Relaxed point defects in GaSiTe (R-3m)

Each is one defect in a periodic cell, named by the atoms that it adds and removes. Nearby atoms may have rearranged, and its site needn't be the most stable one. Unless it was free, the lattice is the bulk crystal's, which may come from another functional.

One interstitial Ga atom (Ga33Si32Te32, charge +3), relaxed in r2SCAN+rVV10:
97
Lattice="7.9646 -4.5983 -11.6228 0 9.1967 -11.6228 7.9646 4.5983 11.6228" pbc="T T T"
Te 7.989 4.582 -19.187
Te 7.94 2.313 -15.682
Te 5.955 5.769 -15.686
Te 9.898 5.746 -15.595
Ga 7.942 -2.279 -14.391
Ga 5.937 1.174 -14.398
Ga 9.929 1.169 -14.392
Ga 3.965 4.597 -14.407
Ga 1.969 8.068 -14.391
Ga 5.95 8.067 -14.392
Ga 7.865 4.572 -14.343
Ga 11.919 4.584 -14.346
Ga 9.902 8.084 -14.344
Ga 13.94 8.086 -14.346
Si 7.958 -2.297 -11.987
Si 5.959 1.157 -11.993
Si 9.95 1.153 -11.988
Si 3.981 4.588 -12
Si 1.988 8.043 -11.988
Si 5.974 8.042 -11.99
Si 7.953 4.594 -11.948
Si 11.945 4.595 -11.949
Si 9.95 8.05 -11.949
Si 13.939 8.049 -11.949
Si 7.954 0.005 -11.302
Si 9.953 3.443 -11.258
Si 3.984 6.886 -11.298
Si 7.958 6.896 -11.257
Si 11.947 6.897 -11.254
Si 5.963 3.444 -11.249
Ga 7.893 0.026 -8.906
Ga 9.975 3.429 -8.855
Ga 4.002 6.794 -8.903
Ga 7.985 6.875 -8.856
Ga 5.968 3.426 -8.843
Ga 11.971 6.875 -8.849
Te 9.929 -1.141 -7.673
Te 4.004 9.141 -7.65
Te 5.982 -1.17 -7.559
Te 7.975 2.287 -7.567
Te 11.968 2.28 -7.566
Te 2.008 5.727 -7.564
Te 5.993 5.733 -7.56
Te 9.972 5.73 -7.564
Te 13.962 5.729 -7.564
Te 7.983 9.178 -7.563
Te 11.965 9.176 -7.564
Te 3.995 2.285 -7.521
Te 3.964 0.02 -4.057
Te 7.946 0.018 -4.059
Te 1.967 3.468 -4.059
Te 5.957 3.466 -4.058
Te 9.936 3.463 -4.063
Te 13.92 3.469 -4.057
Te 3.961 6.916 -4.057
Te 7.954 6.911 -4.056
Te 11.934 6.911 -4.102
Te 9.946 10.367 -4.064
Te 11.924 0.055 -3.972
Te 5.999 10.338 -3.949
Ga 3.958 2.322 -2.773
Ga 7.945 2.32 -2.767
Ga 5.953 5.768 -2.768
Ga 9.96 5.77 -2.78
Ga 11.927 2.402 -2.719
Ga 8.035 9.171 -2.716
Si 3.982 2.299 -0.368
Si 7.97 2.3 -0.365
Si 5.976 5.754 -0.365
Si 9.966 5.753 -0.374
Si 11.945 2.31 -0.324
Si 7.975 9.192 -0.32
Si 1.99 1.147 0.327
Si 5.979 1.147 0.327
Si 3.984 4.601 0.327
Si 7.976 4.602 0.324
Si 9.955 1.154 0.369
Si 13.941 1.154 0.366
Si 11.947 4.608 0.377
Si 5.978 8.043 0.366
Si 9.969 8.04 0.37
Si 7.971 11.494 0.365
Ga 1.989 1.111 2.724
Ga 6.028 1.114 2.722
Ga 4.009 4.612 2.724
Ga 8.064 4.624 2.72
Ga 9.979 1.129 2.77
Ga 13.96 1.128 2.77
Ga 11.964 4.599 2.784
Ga 5.999 8.028 2.769
Ga 9.991 8.022 2.776
Ga 7.988 11.476 2.769
Te 6.031 3.451 3.973
Te 9.974 3.428 4.063
Te 7.988 6.883 4.06
Ga 3.983 2.299 5.811
Te 7.94 4.615 7.566

Te in place of one Si atom (Ga32Si31Te33, charge +2), relaxed in r2SCAN+rVV10:
96
Lattice="7.9646 -4.5983 -11.6228 0 9.1967 -11.6228 7.9646 4.5983 11.6228" pbc="T T T"
Te 7.963 4.59 -19.199
Te 7.973 2.221 -15.703
Te 5.88 5.814 -15.703
Te 10.038 5.796 -15.705
Ga 7.954 4.617 -14.772
Ga 7.959 -2.286 -14.379
Ga 5.93 1.139 -14.389
Ga 10.003 1.135 -14.391
Ga 3.925 4.587 -14.388
Ga 11.991 4.579 -14.392
Ga 1.974 8.069 -14.379
Ga 13.935 8.065 -14.378
Si 7.962 -2.306 -11.992
Si 5.959 1.095 -12.001
Si 9.976 1.083 -12.005
Si 3.916 4.628 -12.002
Te 7.975 4.594 -12.04
Si 12.017 4.616 -12.007
Si 1.972 8.059 -11.991
Si 5.915 8.091 -12.002
Si 9.998 8.09 -12.001
Si 13.943 8.054 -11.991
Si 7.966 -0.015 -11.254
Si 11.96 6.903 -11.254
Si 5.753 3.335 -11.18
Si 10.189 3.316 -11.184
Si 3.957 6.911 -11.249
Si 7.954 7.145 -11.181
Ga 7.972 -0.038 -8.87
Ga 3.956 6.897 -8.864
Ga 11.978 6.893 -8.869
Ga 5.972 3.44 -8.801
Ga 9.982 3.426 -8.803
Ga 7.965 6.897 -8.802
Te 5.976 -1.16 -7.579
Te 9.965 -1.158 -7.577
Te 3.97 2.279 -7.575
Te 7.97 2.274 -7.587
Te 11.978 2.274 -7.566
Te 1.985 5.734 -7.573
Te 9.972 5.743 -7.588
Te 13.942 5.729 -7.574
Te 5.955 5.752 -7.578
Te 3.98 9.188 -7.575
Te 7.968 9.208 -7.573
Te 11.948 9.184 -7.579
Te 3.961 0.028 -4.062
Te 7.963 0.014 -4.058
Te 11.955 0.024 -4.058
Te 1.993 3.444 -4.062
Te 13.931 3.447 -4.059
Te 5.981 3.457 -4.06
Te 9.957 3.46 -4.058
Te 3.999 6.897 -4.063
Te 7.97 6.911 -4.062
Te 11.941 6.906 -4.062
Te 5.985 10.365 -4.062
Te 9.936 10.369 -4.062
Ga 5.958 -1.076 -2.766
Ga 9.956 -1.091 -2.765
Ga 3.991 2.323 -2.757
Ga 7.967 2.324 -2.755
Ga 11.936 2.319 -2.753
Ga 5.996 5.751 -2.759
Ga 9.944 5.755 -2.757
Ga 7.96 9.202 -2.76
Si 3.976 2.296 -0.372
Si 7.968 2.305 -0.369
Si 11.953 2.299 -0.369
Si 5.987 5.744 -0.373
Si 9.955 5.746 -0.37
Si 7.967 9.207 -0.374
Si 13.938 1.149 0.36
Si 1.99 1.153 0.363
Si 5.973 1.178 0.369
Si 9.963 1.176 0.364
Si 4.017 4.579 0.367
Si 7.972 4.595 0.36
Si 11.928 4.581 0.365
Si 6.01 8.03 0.368
Si 9.93 8.034 0.371
Si 7.961 11.496 0.364
Ga 1.989 1.137 2.749
Ga 13.942 1.134 2.746
Ga 7.977 4.578 2.748
Ga 5.966 1.143 2.758
Ga 9.973 1.145 2.751
Ga 3.999 4.572 2.755
Ga 11.95 4.572 2.752
Ga 6.003 8.032 2.757
Ga 9.946 8.036 2.759
Ga 7.964 11.485 2.75
Te 5.985 3.438 4.054
Te 9.96 3.438 4.054
Te 7.973 6.871 4.058
Te 7.957 4.614 7.566

One interstitial Ga atom (Ga33Si32Te32, charge +1), relaxed in r2SCAN+rVV10:
97
Lattice="7.9646 -4.5983 -11.6228 0 9.1967 -11.6228 7.9646 4.5983 11.6228" pbc="T T T"
Te 7.985 4.585 -19.188
Te 7.947 2.305 -15.679
Te 5.961 5.761 -15.686
Te 9.906 5.74 -15.593
Ga 7.946 -2.286 -14.377
Ga 5.941 1.167 -14.392
Ga 9.933 1.162 -14.377
Ga 3.971 4.589 -14.4
Ga 1.969 8.058 -14.387
Ga 5.95 8.059 -14.384
Ga 7.868 4.562 -14.336
Ga 11.924 4.577 -14.339
Ga 9.904 8.077 -14.337
Ga 13.944 8.076 -14.338
Si 7.957 -2.299 -11.99
Si 5.958 1.157 -12.001
Si 9.949 1.153 -11.989
Si 3.981 4.588 -12.006
Si 7.953 4.593 -11.951
Si 11.944 4.595 -11.957
Si 1.986 8.044 -11.999
Si 5.974 8.043 -11.996
Si 9.95 8.05 -11.956
Si 13.939 8.051 -11.957
Si 7.952 0.004 -11.294
Si 9.953 3.442 -11.25
Si 3.982 6.888 -11.297
Si 7.958 6.896 -11.256
Si 11.947 6.896 -11.252
Si 5.962 3.442 -11.244
Ga 7.885 0.037 -8.91
Ga 9.967 3.432 -8.861
Ga 3.995 6.799 -8.913
Ga 7.978 6.881 -8.869
Ga 11.965 6.881 -8.864
Ga 5.964 3.434 -8.849
Te 9.924 -1.132 -7.67
Te 4.001 9.151 -7.654
Te 5.977 -1.16 -7.557
Te 7.969 2.294 -7.562
Te 11.964 2.289 -7.566
Te 2.004 5.738 -7.568
Te 5.986 5.743 -7.563
Te 9.965 5.735 -7.57
Te 13.957 5.734 -7.572
Te 7.982 9.184 -7.569
Te 11.963 9.185 -7.57
Te 3.991 2.292 -7.524
Ga 3.984 11.493 -5.813
Te 3.964 0.012 -4.055
Te 7.948 0.012 -4.056
Te 1.972 3.462 -4.051
Te 5.963 3.462 -4.052
Te 9.943 3.454 -4.062
Te 13.927 3.459 -4.055
Te 3.963 6.908 -4.057
Te 7.959 6.903 -4.06
Te 11.937 6.904 -4.099
Te 9.95 10.356 -4.065
Te 11.929 0.045 -3.971
Te 6.005 10.328 -3.953
Ga 3.963 2.315 -2.76
Ga 7.951 2.315 -2.757
Ga 5.959 5.765 -2.761
Ga 9.964 5.762 -2.774
Ga 11.934 2.397 -2.712
Ga 8.043 9.159 -2.711
Si 3.981 2.3 -0.372
Si 7.97 2.301 -0.37
Si 5.975 5.754 -0.372
Si 9.967 5.755 -0.38
Si 11.947 2.309 -0.328
Si 7.976 9.192 -0.328
Si 1.989 1.146 0.335
Si 5.978 1.147 0.331
Si 3.984 4.602 0.334
Si 7.975 4.603 0.327
Si 9.955 1.154 0.371
Si 13.942 1.153 0.375
Si 11.947 4.608 0.382
Si 5.978 8.043 0.367
Si 9.97 8.04 0.377
Si 7.971 11.495 0.367
Ga 1.985 1.12 2.716
Ga 6.026 1.119 2.712
Ga 4.003 4.619 2.716
Ga 8.06 4.635 2.712
Ga 9.979 1.138 2.758
Ga 13.959 1.139 2.763
Ga 11.957 4.608 2.776
Ga 5.995 8.034 2.755
Ga 9.988 8.03 2.768
Ga 7.983 11.482 2.754
Te 6.023 3.456 3.968
Te 9.967 3.436 4.062
Te 7.982 6.891 4.056
Te 7.943 4.612 7.565

Ga in place of one Si atom (Ga33Si31Te32, charge -1), relaxed in r2SCAN+rVV10:
96
Lattice="7.9646 -4.5983 -11.6228 0 9.1967 -11.6228 7.9646 4.5983 11.6228" pbc="T T T"
Te 7.966 4.589 -19.217
Te 7.958 2.296 -15.716
Te 5.957 5.766 -15.728
Te 9.963 5.768 -15.719
Ga 7.956 -2.285 -14.363
Ga 5.988 1.183 -14.365
Ga 9.92 1.186 -14.36
Ga 4.009 4.622 -14.367
Ga 7.955 4.612 -14.361
Ga 11.91 4.625 -14.366
Ga 5.971 8.027 -14.367
Ga 9.948 8.033 -14.366
Ga 1.99 8.062 -14.363
Ga 13.927 8.067 -14.364
Si 7.963 -2.295 -11.979
Si 5.951 1.151 -11.977
Si 9.965 1.159 -11.974
Si 3.985 4.583 -11.98
Ga 7.965 4.601 -11.957
Si 11.943 4.588 -11.979
Si 2.001 8.042 -11.978
Si 13.932 8.045 -11.98
Si 5.988 8.054 -11.979
Si 9.945 8.063 -11.978
Si 7.962 0.008 -11.276
Si 5.956 3.433 -11.266
Si 9.978 3.437 -11.261
Si 3.998 6.889 -11.272
Si 7.969 6.925 -11.261
Si 11.938 6.894 -11.272
Ga 7.968 0.003 -8.894
Ga 5.958 3.42 -8.894
Ga 9.986 3.422 -8.889
Ga 4.003 6.875 -8.89
Ga 7.97 6.925 -8.89
Ga 11.936 6.877 -8.89
Te 5.98 -1.155 -7.592
Te 9.947 -1.155 -7.596
Te 7.967 2.293 -7.589
Te 1.998 5.74 -7.592
Te 5.985 5.732 -7.598
Te 9.948 5.735 -7.592
Te 13.932 5.745 -7.593
Te 3.986 9.178 -7.59
Te 11.947 9.181 -7.588
Te 3.973 2.283 -7.545
Te 11.96 2.285 -7.54
Te 7.967 9.211 -7.532
Te 3.986 0.019 -4.022
Te 7.964 0.009 -4.033
Te 11.94 0.019 -4.03
Te 1.993 3.464 -4.018
Te 5.97 3.464 -4.025
Te 9.954 3.461 -4.025
Te 13.929 3.463 -4.023
Te 3.971 6.909 -4.032
Te 7.961 6.914 -4.03
Te 11.946 6.906 -4.036
Te 5.974 10.356 -4.019
Te 9.954 10.352 -4.021
Ga 3.975 2.316 -2.724
Ga 7.957 2.308 -2.736
Ga 11.94 2.313 -2.728
Ga 5.959 5.773 -2.737
Ga 9.953 5.771 -2.738
Ga 7.959 9.214 -2.725
Si 7.963 2.302 -0.35
Si 9.951 5.749 -0.353
Si 5.968 5.755 -0.353
Si 3.989 2.304 -0.338
Si 11.939 2.303 -0.341
Si 7.964 9.19 -0.34
Si 1.992 1.147 0.355
Si 5.971 1.144 0.355
Si 9.96 1.15 0.359
Si 13.938 1.148 0.358
Si 3.976 4.598 0.354
Si 7.96 4.601 0.361
Si 11.945 4.593 0.359
Si 5.969 8.057 0.354
Si 9.959 8.052 0.351
Si 7.966 11.496 0.354
Ga 2.005 1.137 2.74
Ga 5.993 1.123 2.743
Ga 9.948 1.127 2.748
Ga 13.936 1.138 2.743
Ga 3.981 4.608 2.741
Ga 7.971 4.581 2.747
Ga 11.952 4.601 2.747
Ga 5.961 8.033 2.742
Ga 9.979 8.029 2.739
Ga 7.971 11.475 2.739
Te 5.965 3.436 4.024
Te 9.962 3.435 4.035
Te 7.965 6.894 4.022
Te 7.965 4.606 7.588
